Relaxed structures from a DFT study of C at the asymmetric 52.2° grain boundary (3 -4 0)/(2 -11 10) (Σ75) in CsCl-type NiAl

They can include metastable forms and reference structures, such as a clean host or a free molecule. Learned potentials proposed many of the starting structures, and made any amorphous part.

A form of the boundary (Al157C4Ni157), relaxed in r2SCAN:
318
Lattice="8.5913 0 0.0027 -2.8638 14.3188 0.0023 1.2052 -6.2297 30.691" pbc="T T T"
Al 0 0 0
Al 2.858 0.002 0.004
Ni 1.438 12.328 0.25
Ni -1.427 12.323 0.255
Ni 4.312 12.322 0.263
Al 0.009 10.307 0.533
Al 2.872 10.301 0.538
Al 5.744 10.305 0.539
Ni -1.425 8.298 0.833
Ni 1.425 8.294 0.857
Ni 4.306 8.304 0.866
Al -0.012 6.299 1.16
Al 2.857 6.306 1.154
Al 5.726 6.306 1.168
Ni 1.419 4.289 1.435
Ni 4.285 4.294 1.446
Ni 7.14 4.28 1.443
Al 0 2.275 1.747
Al 2.849 2.282 1.741
Al 5.71 2.273 1.736
Ni 1.43 0.291 2.076
Ni 4.294 0.281 2.051
Ni 7.176 0.27 2.057
Al 2.876 12.589 2.241
Al 0.001 12.604 2.269
Al 5.765 12.596 2.273
Ni -1.405 10.572 2.51
Ni 1.422 10.586 2.497
Ni 4.33 10.559 2.51
Al -0.007 8.58 2.861
Al 2.844 8.575 2.853
Al 5.764 8.575 2.873
Ni 1.392 6.592 3.189
Ni 4.298 6.61 3.199
Ni 7.157 6.576 3.224
Al -0.043 4.56 3.404
Al 2.85 4.596 3.402
Al 5.703 4.593 3.422
Ni 4.25 2.591 3.744
Ni 7.131 2.559 3.698
Ni 1.435 2.559 3.77
Al -0.02 0.57 4.148
Al 2.906 0.58 4.103
Al 5.74 0.57 4.086
Ni 4.316 12.836 4.216
Ni 1.475 12.876 4.24
Ni -1.378 12.938 4.337
Al 2.88 10.826 4.425
Al 0.028 10.881 4.5
Al 5.807 10.859 4.481
Ni 4.304 8.835 4.844
Ni -1.359 8.89 4.938
Ni 1.38 8.864 4.906
Al -0.039 6.901 5.231
Al 2.802 6.919 5.162
Al 5.747 6.893 5.232
Ni 1.369 4.871 5.295
Ni 7.104 4.832 5.406
Ni 4.245 4.929 5.405
Al 5.613 2.873 5.642
Al 0.002 2.827 5.73
Al 2.802 2.951 5.815
Al 5.816 -1.23 6.204
Ni 1.551 0.779 6.204
Al 3.027 -1.241 6.33
Al 8.59 -1.242 6.274
Ni 4.313 11.07 6.285
Ni 1.556 11.03 6.351
Ni -1.337 11.158 6.452
Ni 7.33 0.858 6.613
Ni 4.219 0.974 6.559
Al 5.715 9.1 6.828
Al 2.872 9.115 6.897
Ni 4.173 7.138 7.173
Al -0.019 5.158 7.303
Al 2.645 5.284 7.259
Ni 1.272 7.326 7.302
C 5.81 1.733 7.411
Ni 6.994 3.262 7.432
Ni -1.362 7.326 7.392
Al 5.661 5.288 7.459
C 2.572 1.78 7.551
Al 0 9.503 7.575
Ni 5.643 10.814 8.341
Al 3.24 11.33 8.333
Ni 0.864 11.966 8.435
Ni 7.571 -1.034 8.526
Ni 2.875 0.165 8.533
Al 0.525 1.003 8.517
Al -1.435 12.565 8.495
Al 5.239 -0.342 8.638
Ni 2.089 3.287 8.574
Al 4.355 2.285 8.88
Ni 6.777 1.548 9.083
Al -0.27 3.533 9.338
Ni 1.225 5.574 9.383
Al 2.678 7.583 9.397
Ni 5.905 4.125 9.535
Al 3.653 4.885 9.538
Al -1.207 6.152 9.55
Ni 5.093 6.837 9.55
Ni 0.205 8.135 9.649
Al 6.397 8.882 9.642
Ni 3.981 9.601 9.957
Al 1.509 10.206 10.014
Ni -0.887 10.877 10.154
Al 5.296 11.686 10.415
Ni 5.734 -2.004 10.453
Al 3.369 -1.337 10.519
Ni 1.003 -0.582 10.529
Al 7.22 -0.07 10.777
Ni 4.848 0.67 10.802
Al 2.49 1.314 10.79
Ni 0.116 1.874 10.981
Al 6.369 2.57 11.237
Ni 4.017 3.212 11.229
Al 1.622 3.939 11.194
Ni -0.775 4.599 11.42
Al 5.425 5.309 11.523
Ni 3.004 5.995 11.518
Al 0.653 6.624 11.56
Ni 6.855 7.326 11.629
Al 4.47 7.954 11.715
Ni 2.097 8.608 11.742
Al -0.316 9.28 11.893
Ni 5.883 9.951 12.027
Al 3.454 10.622 12.179
Ni 1.052 11.312 12.249
Al 1.529 -2.325 12.353
Ni 7.723 -1.67 12.574
Al 5.337 -1.005 12.637
Ni 2.967 -0.322 12.679
Al 0.599 0.313 12.808
Ni 6.811 0.958 12.993
Al 4.426 1.641 13.041
Ni 2.051 2.32 12.986
Al -0.324 2.971 13.19
Ni 5.866 3.662 13.35
Al 3.474 4.339 13.344
Ni 1.075 4.995 13.388
Al 7.29 5.695 13.532
Ni 4.886 6.362 13.635
Al 2.517 7.028 13.674
Ni 0.13 7.697 13.728
Al 6.339 8.354 13.862
Ni 3.964 9.01 13.982
Al 1.572 9.68 14.03
Ni -0.82 10.36 14.124
Al 5.379 11.004 14.298
Ni 5.845 -2.647 14.424
Al 3.459 -1.96 14.487
Ni 1.07 -1.307 14.6
Al 7.282 -0.654 14.768
Ni 4.909 0.028 14.836
Al 2.519 0.703 14.88
Ni 0.136 1.353 14.995
Al 6.339 2.029 15.14
Ni 3.97 2.719 15.193
Al 1.574 3.356 15.212
Ni -0.824 4.048 15.346
Al 5.368 4.74 15.48
Ni 2.973 5.377 15.499
Al 0.603 6.067 15.552
Ni 6.806 6.743 15.697
Al 4.424 7.393 15.812
Ni 2.033 8.068 15.856
Al -0.34 8.75 15.924
Ni 5.873 9.403 16.092
Al 3.483 10.056 16.205
Ni 1.097 10.743 16.268
Al 1.564 -2.908 16.394
Ni 7.763 -2.264 16.568
Al 5.371 -1.584 16.662
Ni 2.978 -0.914 16.71
Al 0.604 -0.258 16.83
Ni 6.812 0.399 16.964
Al 4.426 1.068 17.018
Ni 2.057 1.734 17.057
Al -0.348 2.401 17.16
Ni 5.867 3.1 17.304
Al 3.468 3.757 17.348
Ni 1.076 4.434 17.342
Al 7.267 5.125 17.502
Ni 4.891 5.776 17.706
Al 2.516 6.455 17.651
Ni 0.132 7.138 17.699
Al 6.343 7.783 17.884
Ni 3.976 8.418 18.013
Al 1.605 9.101 18.055
Ni -0.781 9.766 18.118
Al 5.413 10.421 18.339
Ni 5.891 -3.216 18.443
Al 3.488 -2.526 18.513
Ni 1.06 -1.855 18.665
Al 7.259 -1.184 18.799
Ni 4.845 -0.512 18.95
Al 2.472 0.142 18.977
Ni 0.087 0.77 19.063
Al 6.289 1.472 19.132
Ni 3.938 2.101 19.175
Al 1.517 2.787 19.169
Ni 7.718 3.497 19.272
Al 5.32 4.157 19.498
Ni 2.925 4.884 19.463
Al 0.574 5.526 19.456
Ni 6.826 6.222 19.711
Al 4.453 6.782 19.902
Ni 2.094 7.426 19.89
Al -0.277 8.166 19.915
Ni 5.94 8.678 20.163
Al 3.573 9.433 20.173
Ni 1.208 10.099 20.239
Al 1.647 -3.59 20.277
Ni 7.829 -2.781 20.538
Al 5.433 -2.11 20.678
Ni 2.962 -1.505 20.735
Ni 6.737 -0.039 21.043
Al 0.545 -0.786 21.05
Ni 1.85 1.259 21.142
Al 8.15 1.944 21.142
Al 3.289 3.211 21.154
Ni 1.037 3.971 21.157
Al 4.265 0.513 21.295
Ni 5.717 2.522 21.309
Al 7.213 4.563 21.354
Ni 0.166 6.548 21.609
Al 2.587 5.811 21.812
Ni 4.853 4.809 22.118
Al 1.704 8.438 22.054
Al 8.378 -4.469 22.197
Al 6.417 7.093 22.175
Ni 4.068 7.931 22.159
Ni -0.629 9.13 22.166
Ni 6.078 -3.87 22.257
Al 3.702 -3.234 22.359
Ni 1.299 -2.718 22.351
Al 6.942 -1.408 23.117
C 4.37 6.316 23.141
Al 1.282 2.808 23.233
Ni 8.304 0.77 23.3
Ni -0.052 4.834 23.26
C 1.133 6.363 23.281
Ni 5.67 0.77 23.39
Al 4.297 2.812 23.433
Al 6.961 2.938 23.389
Ni 2.769 0.958 23.519
Al 4.07 -1.019 23.795
Al 1.228 -1.004 23.864
Ni 2.724 7.122 24.133
Ni -0.388 7.238 24.079
Ni 8.279 -3.062 24.24
Ni 5.387 -2.934 24.341
Ni 2.629 -2.974 24.407
Al -1.648 9.337 24.418
Al 3.916 9.337 24.362
Ni 5.391 7.317 24.488
Al 1.127 9.326 24.488
Al 4.14 5.145 24.877
Al 6.94 5.269 24.962
Al 1.33 5.223 25.05
Ni 2.697 3.167 25.287
Ni -0.162 3.264 25.286
Ni 5.573 3.224 25.397
Al 1.195 1.203 25.46
Al 4.141 1.177 25.53
Al 6.981 1.195 25.461
Ni 5.563 -0.768 25.786
Ni 8.301 -0.794 25.754
Ni 2.638 -0.74 25.849
Al 1.135 -2.763 26.211
Al 6.915 -2.785 26.192
Al 4.063 -2.73 26.267
Ni 8.32 -4.842 26.355
Ni 5.467 -4.78 26.452
Ni 2.627 -4.74 26.476
Al 6.962 7.526 26.544
Al 1.203 7.526 26.606
Al 4.036 7.516 26.589
Ni 2.692 5.505 26.948
Ni 5.507 5.536 26.922
Ni -0.188 5.537 26.994
Al 1.24 3.503 27.27
Al 4.093 3.5 27.29
Al 6.985 3.536 27.288
Ni -0.214 1.52 27.468
Ni 2.644 1.486 27.493
Ni 5.551 1.504 27.503
Al 1.178 -0.479 27.819
Al 4.098 -0.479 27.839
Al 6.949 -0.484 27.831
Ni 2.613 -2.463 28.182
Ni 5.521 -2.49 28.196
Ni 8.347 -2.477 28.182
Al 1.177 -4.5 28.419
Al 6.942 -4.508 28.423
Al 4.066 -4.494 28.451
Ni -0.233 7.826 28.635
Ni 2.649 7.815 28.641
Ni 5.513 7.805 28.616
Al 6.942 5.821 28.945
Al 1.232 5.823 28.956
Al 4.093 5.814 28.951
Ni -0.198 3.816 29.249
Ni 2.657 3.802 29.246
Ni 5.524 3.807 29.257
Al 1.217 1.79 29.524
Al 4.085 1.79 29.538
Al 6.955 1.797 29.532
Ni 2.636 -0.209 29.826
Ni 5.517 -0.198 29.835
Ni 8.367 -0.202 29.859
Al 1.198 -2.209 30.153
Al 4.07 -2.205 30.154
Al 6.933 -2.211 30.159
Ni 2.63 -4.226 30.429
Ni 5.504 -4.232 30.442
Ni 8.37 -4.227 30.437
Al 6.948 -6.224 30.686

A form of the boundary (Al155C4Ni155), relaxed in r2SCAN:
314
Lattice="8.5913 0 0.0006 -2.8638 14.3188 -0.0051 1.7687 -5.6337 30.2621" pbc="T T T"
Al 0 0 0
Al 2.864 0.004 0.006
Ni -1.428 12.309 0.085
Ni 1.438 12.295 0.084
Ni 4.301 12.295 0.082
Al 0 10.293 0.349
Al 2.886 10.282 0.385
Al 5.726 10.296 0.363
Ni -1.437 8.288 0.791
Ni 1.397 8.278 0.805
Ni 4.327 8.274 0.82
Al -0.023 6.299 1.204
Al 2.839 6.311 1.177
Al 5.738 6.296 1.226
Ni 4.247 4.335 1.614
Ni 7.175 4.297 1.626
Ni 1.428 4.315 1.66
Al 0.01 2.301 1.91
Al 2.876 2.32 1.928
Al 5.715 2.322 1.929
Ni 4.322 0.292 2.048
Ni 1.459 0.31 2.077
Ni 7.153 0.303 2.058
Al 0.011 12.6 2.12
Al 2.891 12.574 2.102
Al 5.765 12.606 2.143
Ni -1.425 10.592 2.284
Ni 1.405 10.562 2.303
Ni 4.353 10.557 2.344
Al -0.072 8.584 2.816
Al 2.841 8.589 2.763
Al 5.763 8.58 2.833
Ni 1.369 6.625 3.179
Ni 4.236 6.616 3.168
Ni 7.176 6.55 3.274
Al 5.666 4.593 3.549
Al 0.029 4.595 3.652
Al 2.804 4.597 3.668
Ni 1.431 2.554 3.992
Ni 7.219 2.617 3.954
Al 0 0.552 4.087
Al 2.944 0.627 4.109
Al 5.769 0.618 4.13
Ni 4.266 2.655 4.061
Ni 4.32 12.844 4.105
Ni 1.494 12.893 4.085
Al 2.861 10.834 4.234
Ni -1.312 12.942 4.199
Al 0.042 10.866 4.26
Al 5.83 10.875 4.32
Ni 1.357 8.86 4.736
Ni 4.278 8.855 4.761
Al 2.758 6.922 5.119
Al 5.632 6.945 5.12
Ni -1.505 8.929 5.118
Al -0.064 6.895 5.31
Ni 7.002 4.863 5.458
Ni 4.234 4.905 5.589
Al 5.815 2.885 5.981
Ni 1.379 0.78 6.076
Al 0.033 2.936 6.077
Ni 4.256 10.975 6.085
Ni 1.521 11.132 6.13
Al 2.969 13.047 6.104
Al 5.755 12.965 6.139
Al 3.116 -1.028 6.179
Ni 7.282 0.722 6.199
Al 2.939 2.67 6.197
Ni -1.107 11.28 6.212
Ni 4.622 0.913 6.338
Al 2.703 9.171 6.687
Al 2.134 5.081 7.006
C -1.591 9.641 6.976
Ni 3.786 6.899 7.234
Ni -0.189 5.446 7.289
Ni 1.262 7.451 7.317
Al 5.166 8.817 7.311
C 7.113 3.975 7.363
Al 5.887 5.81 7.376
Ni -1.159 7.848 7.425
Al 0.281 9.938 7.779
Ni 5.917 10.978 7.993
Ni 6.976 2.166 8.164
Al 3.521 11.457 8.191
Ni 1.243 12.309 8.237
Al 1.691 -1.494 8.295
Ni 7.838 -0.86 8.34
Ni 3.059 0.528 8.299
Al 5.575 -0.005 8.412
Al 0.688 1.174 8.399
Al 4.586 2.467 8.652
Ni 2.29 3.173 8.689
Al -0.008 3.82 8.995
Ni 6.157 4.352 9.133
Al 3.829 5.172 9.095
Ni 1.434 5.802 9.255
Ni 5.304 7.206 9.326
Al 2.83 7.876 9.301
Al -0.912 6.487 9.382
Al 6.686 9.209 9.637
Ni 0.442 8.487 9.671
Ni 4.29 9.811 9.771
Al 1.819 10.543 9.962
Ni -0.551 11.191 10.008
Ni 6.013 -1.668 10.242
Al 5.585 11.914 10.153
Al 3.639 -1.025 10.312
Ni 1.262 -0.345 10.351
Al 7.491 0.298 10.441
Ni 5.103 0.933 10.623
Al 2.758 1.581 10.582
Ni 0.436 2.222 10.73
Al 6.629 2.838 10.86
Ni 4.262 3.541 10.892
Al 1.886 4.215 11.011
Ni -0.516 4.849 11.157
Al 5.686 5.56 11.208
Ni 3.291 6.232 11.237
Al 0.927 6.873 11.424
Ni 7.108 7.574 11.477
Al 4.735 8.216 11.551
Ni 2.374 8.869 11.617
Al -0.049 9.58 11.799
Ni 6.137 10.248 11.866
Al 3.734 10.923 11.972
Ni 1.343 11.634 12.108
Al 1.8 -2.032 12.172
Ni 7.981 -1.365 12.284
Al 5.614 -0.689 12.422
Ni 3.229 -0.008 12.491
Al 0.854 0.62 12.574
Ni 7.073 1.284 12.684
Al 4.691 1.974 12.783
Ni 2.322 2.614 12.815
Al -0.061 3.259 12.95
Ni 6.159 3.955 13.049
Al 3.763 4.62 13.098
Ni 1.356 5.252 13.225
Al 7.583 5.958 13.313
Ni 5.21 6.621 13.377
Al 2.816 7.268 13.467
Ni 0.429 7.956 13.59
Al 6.628 8.634 13.68
Ni 4.228 9.282 13.749
Al 1.849 9.956 13.856
Ni -0.541 10.657 13.97
Al 5.65 11.307 14.072
Ni 6.109 -2.351 14.19
Al 3.73 -1.653 14.299
Ni 1.351 -1.001 14.38
Al 7.546 -0.346 14.491
Ni 5.155 0.352 14.607
Al 2.773 1.013 14.686
Ni 0.382 1.654 14.763
Al 6.599 2.34 14.866
Ni 4.218 3.02 14.962
Al 1.839 3.655 15.037
Ni -0.547 4.337 15.13
Al 5.659 5.02 15.223
Ni 3.281 5.654 15.298
Al 0.899 6.334 15.394
Ni 7.116 7.02 15.497
Al 4.725 7.662 15.574
Ni 2.343 8.323 15.654
Al -0.048 9.021 15.769
Ni 6.147 9.676 15.88
Al 3.768 10.328 15.961
Ni 1.389 11.026 16.07
Al 1.849 -2.632 16.188
Ni 8.04 -1.982 16.29
Al 5.649 -1.281 16.404
Ni 3.27 -0.607 16.511
Al 0.87 0.04 16.58
Ni 7.069 0.719 16.67
Al 4.682 1.407 16.793
Ni 2.288 2.054 16.883
Al -0.085 2.717 16.947
Ni 6.142 3.423 17.035
Al 3.735 4.055 17.162
Ni 1.339 4.72 17.211
Al 7.559 5.415 17.31
Ni 5.176 6.061 17.445
Al 2.807 6.7 17.477
Ni 0.425 7.39 17.576
Al 6.644 8.055 17.686
Ni 4.269 8.683 17.769
Al 1.884 9.364 17.838
Ni -0.483 10.04 17.976
Al 5.698 10.706 18.089
Ni 6.155 -2.959 18.152
Al 3.764 -2.248 18.288
Ni 1.361 -1.573 18.394
Al 7.547 -0.905 18.461
Ni 5.124 -0.195 18.643
Al 2.763 0.459 18.709
Ni 0.39 1.1 18.783
Al 6.571 1.802 18.836
Ni 4.207 2.442 19.023
Al 1.812 3.114 19.052
Ni 8.015 3.825 19.103
Al 5.612 4.46 19.249
Ni 3.236 5.133 19.368
Al 0.869 5.837 19.4
Ni 7.062 6.453 19.53
Ni 2.396 7.741 19.637
Al 4.74 7.093 19.678
Al 0.008 8.377 19.82
Ni 6.236 9.02 19.909
Al 3.859 9.699 19.948
Ni 1.485 10.343 20.018
Al 1.913 -3.239 20.107
Ni 8.049 -2.516 20.252
Al 5.679 -1.868 20.298
Ni 3.208 -1.136 20.489
Al 0.812 -0.534 20.623
Ni 7.056 0.188 20.589
Ni 2.194 1.469 20.934
Al 8.41 2.187 20.878
Al 4.669 0.799 20.959
Ni 6.064 2.873 21.005
Ni 1.341 4.323 21.127
Al 3.67 3.503 21.165
Al 7.506 4.855 21.265
Ni 5.208 5.502 21.571
Al 2.912 6.208 21.608
Al 1.924 8.679 21.848
Al 6.81 7.501 21.861
Ni -0.34 9.535 21.92
Ni 6.255 -3.634 22.023
Ni 4.439 8.146 21.961
Al 5.807 10.169 21.965
Al 3.978 -2.782 22.069
Ni 0.522 6.509 22.096
Ni 1.581 -2.304 22.267
Al 7.217 -1.263 22.481
Ni 8.657 0.827 22.835
Al 2.332 -0.142 22.949
Ni 6.236 1.224 22.943
Al 1.611 2.865 22.884
C 0.385 4.7 22.897
Ni 3.712 1.776 23.026
Ni 7.688 3.229 22.971
C 9.089 -0.966 23.284
Al 5.364 3.594 23.254
Al 4.795 -0.496 23.573
Ni 2.876 7.762 23.923
Ni 8.605 -2.605 24.048
Al 1.743 -4.29 24.121
Ni 5.977 -2.457 24.13
Al 4.559 6.005 24.063
Ni 0.216 7.953 24.061
Al 4.383 9.703 24.081
Al 4.529 -4.372 24.156
Ni 3.242 -2.3 24.175
Al 7.465 5.738 24.183
Ni 6.119 7.895 24.184
Al 1.683 5.79 24.279
Ni 3.264 3.769 24.671
Ni 0.496 3.811 24.802
Al 7.562 1.78 24.95
Ni 9.003 -0.255 25.142
Al 1.866 1.729 25.14
Al 4.74 1.753 25.141
Ni 3.22 -0.18 25.499
Ni 6.142 -0.186 25.525
Al 1.668 -2.2 25.94
Al 4.637 -2.16 26.026
Al 7.456 -2.192 26
Ni 8.81 -4.268 26.061
Al 1.729 8.056 26.13
Ni 3.178 -4.17 26.155
Ni 6.005 -4.218 26.175
Ni 3.232 6.02 26.199
Al 4.554 8.048 26.151
Al 7.498 8.122 26.173
Ni 0.279 6.057 26.306
Ni 6.067 6.12 26.268
Al 4.694 4.078 26.592
Al 7.469 4.08 26.608
Al 1.832 4.082 26.711
Ni 0.322 2.125 26.986
Ni 6.129 2.05 27.081
Ni 3.262 2.059 27.092
Al 1.735 0.095 27.427
Al 7.57 0.091 27.444
Al 4.657 0.086 27.497
Ni 3.145 -1.882 27.916
Ni 6.093 -1.887 27.957
Ni 8.924 -1.918 27.976
Al 1.733 -3.931 28.118
Al 7.487 -3.925 28.14
Al 4.607 -3.899 28.158
Ni 0.346 8.372 28.202
Ni 3.176 8.383 28.212
Ni 6.039 8.364 28.183
Al 1.784 6.353 28.331
Al 4.622 6.355 28.332
Al 7.488 6.373 28.35
Ni 3.251 4.34 28.646
Ni 0.323 4.378 28.634
Ni 6.07 4.36 28.6
Al 1.76 2.379 29.034
Al 4.66 2.364 29.083
Al 7.521 2.376 29.056
Ni 3.171 0.401 29.44
Ni 6.101 0.397 29.455
Ni 8.935 0.387 29.469
Al 1.772 -1.621 29.897
Al 4.612 -1.607 29.875
Al 7.498 -1.618 29.911
Ni 3.197 -3.62 30.178
Ni 6.06 -3.62 30.176
Ni 8.926 -3.634 30.175
Al 4.634 8.67 30.254
